Relaxed structures from a DFT study of Cl substituting for Si at the (011) twin boundary in C54 TiSi2

They can include metastable forms and reference structures, such as a clean host or a free molecule. Learned potentials proposed many of the starting structures, and made any amorphous part.

A bicrystal and its third vector (ClSi127Ti64), relaxed in r2SCAN:
192
Lattice="9.5577 5.9227 -0.0006 -9.5577 5.9227 0.0007 -0.0016 0.0001 23.9155" pbc="T T T"
Ti -0.64 1.709 0.002
Ti -4.142 4.671 0.001
Ti 0.635 4.67 0.001
Ti 5.415 4.67 0
Ti -5.417 7.631 0.001
Ti -0.639 7.632 0
Ti 4.14 7.632 0.001
Ti 0.636 10.593 0.002
Si -3.003 2.646 1.155
Si 1.778 2.647 1.153
Si -6.557 5.61 1.154
Si -1.78 5.609 1.154
Si 2.998 5.608 1.154
Si 7.776 5.606 1.153
Si -3.001 8.571 1.156
Si 1.777 8.569 1.153
Si 0.605 0.648 1.991
Si -5.385 3.61 1.991
Si -0.607 3.609 1.993
Si 4.172 3.608 1.992
Si -4.173 6.572 1.994
Si 0.602 6.57 1.991
Si 5.384 6.567 1.99
Si -0.608 9.53 1.992
Ti -1.776 1.57 3.024
Ti -3.001 4.532 3.026
Ti 1.774 4.533 3.026
Ti 6.556 4.534 3.033
Ti -6.558 7.496 3.027
Ti -1.781 7.495 3.03
Ti 3.001 7.496 3.024
Ti 1.777 10.459 3.023
Si 0.585 2.5 3.975
Si -5.369 5.47 3.981
Si -0.594 5.462 3.975
Si 4.186 5.473 3.979
Si -4.191 8.424 3.976
Si 0.582 8.441 3.978
Si 5.371 8.429 3.972
Si -0.587 11.385 3.977
Si -1.783 3.512 5.022
Si 2.99 3.514 5.016
Si -7.771 6.476 5.017
Si -2.99 6.478 5.028
Si 1.769 6.487 4.995
Si 6.571 6.482 5.02
Si -1.783 9.444 5.029
Si 2.992 9.446 5.012
Ti -0.594 1.466 5.983
Ti -4.179 4.423 5.97
Ti 0.596 4.437 5.97
Ti 5.385 4.446 5.956
Ti -5.375 7.403 5.988
Ti -0.596 7.401 5.973
Ti 4.19 7.414 5.97
Ti 0.592 10.362 5.987
Si -2.986 2.383 6.929
Si 1.777 2.374 6.926
Si -6.571 5.355 6.926
Si -1.774 5.351 6.92
Si 2.957 5.425 6.898
Si -2.989 8.3 6.923
Si 1.802 8.338 6.923
Si 7.76 5.34 6.952
Si 4.055 3.507 7.815
Si -4.18 6.273 7.884
Si 0.616 6.396 7.938
Si 0.595 0.435 7.963
Si -5.369 3.42 7.986
Si -0.588 3.393 7.962
Si 5.371 6.361 7.978
Si -0.593 9.306 7.985
Ti -1.779 1.382 8.937
Ti -2.991 4.326 8.909
Ti 1.782 4.345 8.9
Ti 3.004 7.301 8.926
Ti 1.789 10.27 8.931
Ti 6.526 4.283 8.963
Ti -6.5 7.34 8.959
Ti -1.816 7.304 8.989
Si -0.468 5.24 9.853
Si 0.601 2.303 9.955
Si -5.358 5.234 9.972
Si 4.159 5.262 9.958
Si 0.64 8.214 9.962
Si 5.384 8.215 9.968
Si -0.557 11.244 9.958
Cl -4.109 8.16 10.1
Si -1.792 3.251 10.817
Si -7.758 6.246 10.804
Si 1.808 6.23 10.821
Si 6.557 6.211 10.804
Si 3.001 9.188 10.812
Si -1.597 9.272 10.831
Si 2.864 3.322 10.871
Si -2.527 5.791 10.931
Ti 5.407 4.185 11.948
Ti -0.636 1.248 11.962
Ti -4.154 4.182 11.989
Ti 0.616 4.215 11.976
Ti -5.435 7.19 11.974
Ti -0.615 7.169 11.965
Ti 4.145 7.162 11.964
Ti 0.649 10.141 11.96
Si -1.784 3.254 13.135
Si 2.987 3.269 13.143
Si -7.786 6.24 13.116
Si -3.063 6.238 13.13
Si 1.771 6.227 13.128
Si 6.554 6.229 13.109
Si -1.781 9.187 13.122
Si 2.999 9.185 13.12
Si 0.595 2.309 13.967
Si -5.406 5.264 13.963
Si -0.615 5.265 13.978
Si 4.179 5.268 13.953
Si -4.187 8.239 13.972
Si 0.604 8.234 13.968
Si 5.378 8.217 13.968
Si -0.608 11.189 13.958
Ti -1.784 1.374 14.998
Ti -3.01 4.343 14.993
Ti 1.771 4.348 14.999
Ti 6.554 4.345 14.987
Ti -6.561 7.306 14.989
Ti -1.787 7.301 14.987
Ti 2.998 7.302 14.994
Ti 1.774 10.268 14.991
Si 0.586 0.447 15.944
Si -5.377 3.409 15.947
Si -0.598 3.408 15.949
Si -4.194 6.371 15.945
Si 0.584 6.372 15.948
Si 5.364 6.369 15.946
Si -0.595 9.33 15.946
Si 4.182 3.413 15.95
Si -2.997 2.397 16.99
Si 1.783 2.397 16.989
Si -6.572 5.358 16.989
Si -1.792 5.36 16.987
Si 2.987 5.36 16.991
Si 7.766 5.358 16.986
Si -2.995 8.32 16.987
Si 1.783 8.321 16.988
Ti -0.601 1.477 17.939
Ti -4.188 4.438 17.941
Ti 0.592 4.439 17.942
Ti 5.371 4.438 17.941
Ti -5.379 7.4 17.941
Ti -0.602 7.399 17.941
Ti 4.178 7.4 17.942
Ti 0.592 10.36 17.942
Si -1.791 3.517 18.897
Si 2.988 3.517 18.897
Si -7.776 6.479 18.897
Si -2.997 6.479 18.895
Si 1.781 6.479 18.898
Si 6.561 6.478 18.896
Si -1.791 9.439 18.897
Si 2.987 9.44 18.897
Si 0.585 2.505 19.937
Si -5.373 5.468 19.938
Si -0.594 5.467 19.939
Si 4.185 5.467 19.938
Si -4.194 8.428 19.937
Si 0.585 8.428 19.938
Si 5.365 8.428 19.938
Si -0.595 11.389 19.938
Ti -1.782 1.572 20.891
Ti -3.005 4.534 20.89
Ti 1.773 4.533 20.889
Ti 6.552 4.532 20.89
Ti -6.562 7.495 20.89
Ti -1.783 7.495 20.89
Ti 2.997 7.495 20.89
Ti 1.773 10.457 20.889
Si 0.599 0.648 21.924
Si -5.388 3.608 21.925
Si -0.609 3.609 21.924
Si 4.17 3.609 21.923
Si -4.178 6.57 21.924
Si 0.601 6.57 21.924
Si 5.379 6.57 21.923
Si -0.61 9.532 21.923
Si -3.005 2.647 22.763
Si 1.774 2.648 22.761
Si -6.562 5.609 22.762
Si -1.782 5.608 22.762
Si 2.996 5.608 22.762
Si 7.775 5.608 22.762
Si -3.006 8.569 22.763
Si 1.773 8.57 22.761

A bicrystal and its third vector (ClSi31Ti16), relaxed in r2SCAN:
48
Lattice="4.7789 0 0.0019 0 5.9227 -0.0009 0.0094 -0.0035 23.9702" pbc="T T T"
Ti 0.625 4.676 -0.001
Si 1.767 2.652 1.148
Si 2.987 5.616 1.148
Si 0.596 0.656 1.985
Si 4.157 3.615 1.985
Ti 2.989 1.578 3.02
Ti 1.766 4.54 3.021
Si 0.572 2.511 3.959
Si 4.18 5.472 3.967
Si 1.773 0.57 4.996
Si 2.99 3.52 5.008
Ti 4.191 1.491 5.988
Ti 0.602 4.44 5.952
Si 1.8 2.373 6.915
Si 2.977 5.374 6.891
Si 0.643 0.371 7.865
Si 4.087 3.481 7.861
Ti 1.778 4.275 8.931
Ti 3.013 1.388 9.007
Si 4.365 5.236 9.87
Cl 0.764 2.198 10.16
Si 3.109 3.399 10.935
Si 2.283 5.797 10.948
Ti 4.163 1.266 12.036
Ti 0.651 4.183 12.014
Si 1.731 0.328 13.159
Si 2.985 3.235 13.22
Si 4.171 5.256 14.022
Si 0.6 2.316 14.054
Ti 3.006 1.365 15.045
Ti 1.781 4.359 15.045
Si 0.596 0.447 16
Si 4.185 3.411 16.006
Si 1.796 2.397 17.046
Si 2.997 5.359 17.047
Ti 4.189 1.479 17.99
Ti 0.605 4.438 17.995
Si 1.792 0.558 18.95
Si 3.001 3.516 18.951
Si 0.597 2.505 19.989
Si 4.196 5.468 19.991
Ti 3.009 1.572 20.942
Ti 1.785 4.533 20.939
Si 0.613 0.645 21.976
Si 4.181 3.609 21.974
Si 1.783 2.647 22.81
Si 3.007 5.607 22.812
Ti 4.138 1.713 23.967
